Relaxed surfaces of BaIn2 (Imma)

Miller indices refer to the conventional cell with roughly a = 5.3 Å, b = 8.6 Å, c = 8.6 Å. A slab's termination, or an adsorbate's site, needn't be the most stable one. Unless it was free, the lattice is the bulk crystal's, which may come from another functional.

A (100) slab (8 Ba and 16 In atoms), relaxed in r2SCAN:
24
Lattice="8.6101 0 0 0 8.606 0 0 0 23.7206" pbc="T T F"
Ba 6.458 0.451 7.785
Ba 2.153 8.155 7.785
In 0.651 2.936 7.886
In 3.654 2.936 7.886
In 4.956 5.67 7.886
In 7.959 5.67 7.886
In 0.628 1.392 10.532
In 3.677 1.392 10.532
In 4.933 7.213 10.532
In 7.982 7.213 10.532
Ba 6.458 3.739 10.561
Ba 2.153 4.867 10.561
Ba 6.458 0.564 13.16
In 0.628 2.91 13.188
In 3.677 2.91 13.188
In 4.933 5.695 13.188
In 7.982 5.695 13.188
Ba 2.153 8.042 13.16
In 0.651 1.367 15.834
In 3.654 1.367 15.834
In 4.956 7.239 15.834
In 7.959 7.239 15.834
Ba 6.458 3.852 15.936
Ba 2.153 4.754 15.936

A (100) slab with O added as an adsorbate (8 Ba, 16 In and 1 O atoms), relaxed in r2SCAN with the first 12 atoms held:
25
Lattice="0 8.606 0 -8.6101 0 0 0 0 23.7206" pbc="T T F"
Ba -2.153 0.451 6.535
Ba -6.458 8.155 6.535
In -7.959 2.936 6.636
In -4.956 2.936 6.636
In -3.654 5.67 6.636
In -0.651 5.67 6.636
In -7.982 1.392 9.282
In -4.933 1.392 9.282
Ba -2.153 3.739 9.311
Ba -6.458 4.867 9.311
In -3.677 7.213 9.282
In -0.628 7.213 9.282
Ba -2.12 0.609 11.849
In -4.939 2.921 11.866
In -7.968 2.942 11.97
In -3.662 5.689 11.962
In -0.614 5.691 11.958
Ba -6.433 8.05 12.022
In -5.037 1.309 14.531
In -0.633 7.281 14.523
In -8.091 1.395 14.559
In -3.593 7.256 14.574
Ba -2.277 3.819 14.902
Ba -6.294 4.595 15.043
O -4.47 3.116 15.485

A (100) slab (8 Ba and 16 In atoms), relaxed in r2SCAN with the first 12 atoms held:
24
Lattice="0 8.606 0 -8.6101 0 0 0 0 23.7206" pbc="T T F"
Ba -2.153 0.451 6.535
Ba -6.458 8.155 6.535
In -7.959 2.936 6.636
In -4.956 2.936 6.636
In -3.654 5.67 6.636
In -0.651 5.67 6.636
In -7.982 1.392 9.282
In -4.933 1.392 9.282
Ba -2.153 3.739 9.311
Ba -6.458 4.867 9.311
In -3.677 7.213 9.282
In -0.628 7.213 9.282
Ba -2.152 0.56 11.925
In -7.984 2.916 11.944
In -4.929 2.915 11.942
In -3.679 5.691 11.943
In -0.624 5.691 11.943
Ba -6.458 8.046 11.922
In -7.971 1.371 14.582
In -4.943 1.372 14.58
In -3.668 7.235 14.584
In -0.635 7.235 14.583
Ba -2.149 3.864 14.71
Ba -6.454 4.747 14.707
